Relaxed structures: R3c BaB2O4(11-20) on R-3m Sb2Te3(0001)

1 cell of BaB2O4(11-20) on 6 of Sb2Te3(0001), with [1-10-1] along [1-210]; the film is strained by +3.2% and +2.5% in the plane and −1.7% along its normal. The learned potential PET-MAD placed the film on the substrate, for up to three pairs of terminations. DFT then relaxed up to 6 Å on each side of the interface, with the rest of the substrate held and the rest of the film rigid, and the same atoms of each slab alone.

The strained slab of R3c BaB2O4(11-20) alone (36 B, 18 Ba and 72 O atoms), relaxed in r2SCAN+rVV10:
126
Lattice="-8.5641 0 0 2.141 -11.1251 0 0 0 30.72" pbc="T T F"
O -3.489 -0.513 6.566
O -5.794 -2.638 6.964
Ba -3.472 -10.297 7.069
O -1.236 -8.602 7.293
Ba -2.149 -6.261 7.364
Ba 0.295 -2.578 7.605
O 0.32 -5.305 7.658
O -6.162 -6.573 7.849
B -3.291 -0.914 7.776
O 0.893 -9.645 7.884
O -4.154 -7.889 8.146
B -5.36 -3.204 8.057
B -0.358 -9.092 8.161
B -7.343 -6.01 8.344
O -4.197 -3.987 8.25
O -2.176 -1.615 8.293
O -5.778 -11.013 8.523
B -5.273 -7.325 8.621
B 1.677 -10.324 8.817
O -4.259 -0.563 8.793
O -6.185 -3.051 9.233
O -0.719 -9.05 9.537
B -3.848 -4.575 9.477
O -2.734 -5.291 9.624
B -1.996 -1.931 9.646
O 1 -6.212 9.728
O -5.542 -7.44 10.008
O -0.859 -2.495 10.047
B -4.148 -0.828 10.146
O 1.223 -10.279 10.175
O -4.746 -4.407 10.54
B -5.934 -3.651 10.464
O -3.036 -1.611 10.528
B 0.035 -9.632 10.571
B -6.634 -6.793 10.611
Ba -3.049 -8.592 10.959
O -4.988 -0.345 11.048
Ba -0.667 -4.833 11.405
Ba -7.578 -0.889 11.355
O -6.726 -3.509 11.508
O -0.418 -9.564 11.815
O -6.817 -6.686 11.919
O -2.537 -6.685 12.643
O -4.702 -9.562 12.744
Ba -4.95 -4.962 13.149
Ba -3.262 -0.982 13.2
O -2.195 -3.529 13.272
Ba 1.28 -8.593 13.622
O -0.687 -0.365 13.579
B -2.346 -6.887 13.931
B -4.264 -9.728 13.975
O -7.292 -1.611 14.027
O -0.228 -4.575 14.083
O -3.058 -10.373 14.293
B -1.455 -3.899 14.295
O -1.227 -7.553 14.452
O -5.195 -2.672 14.463
B 0.123 -0.916 14.46
O -3.275 -6.404 14.878
O -6.859 -5.747 14.891
B -6.316 -2.121 14.89
O -5.018 -9.252 15.077
B 0.595 -5.072 15.105
B -2.619 -10.63 15.614
O -1.801 -3.686 15.642
B -0.968 -7.682 15.832
O -0.061 -0.845 15.846
O -3.651 -0.181 15.829
O 0.154 -8.231 16.26
B -3.094 -6.48 16.264
O -6.576 -1.988 16.269
B -4.676 -9.467 16.424
O 0.155 -4.813 16.425
O -3.444 -10.135 16.634
O -1.945 -7.175 16.695
B -1.05 -4.165 16.744
B -7.696 -1.326 16.792
O -3.904 -5.931 17.146
Ba -4.069 -3.037 17.096
O -5.424 -9.11 17.445
Ba -6.48 -6.558 17.521
Ba 0.404 -10.526 17.567
O -1.488 -4.002 17.975
O -7.887 -1.123 18.08
O -3.608 -1.122 18.804
O -5.772 -3.999 18.904
O -1.367 -9.057 19.233
Ba -3.876 -10.374 19.323
Ba -2.227 -6.44 19.365
O 0.367 -5.939 19.662
Ba 0.154 -2.984 19.76
O 0.627 -9.977 20.145
B -3.44 -1.229 20.112
O -6.217 -7.148 20.204
B -5.338 -4.097 20.152
B -0.565 -9.229 20.263
B 1.195 -6.418 20.575
O -4.129 -4.704 20.554
O -4.059 -8.047 20.721
O -2.345 -1.857 20.729
O -5.948 -10.951 21.021
O -4.386 -0.659 20.985
B -5.201 -7.487 21.109
B 1.521 -10.221 21.195
O -6.13 -3.577 21.193
O -0.798 -8.684 21.521
O 1.031 -6.208 21.935
B -3.683 -4.732 21.916
B -2.098 -1.742 22.122
O -2.579 -5.419 22.228
B -4.179 -0.438 22.372
O 1.183 -9.691 22.451
O -5.417 -7.192 22.463
B -5.733 -3.515 22.561
O -0.978 -2.288 22.605
B 0.016 -8.922 22.692
O -4.459 -4.023 22.831
O -3.005 -1.002 22.88
O -2.941 -10.847 23.035
B -6.55 -6.494 22.952
Ba -2.866 -8.115 23.142
O -6.596 -2.98 23.413
Ba -7.55 -0.624 23.368
Ba -0.264 -4.659 23.605
O -0.414 -8.447 23.821
O -6.746 -6.039 24.142
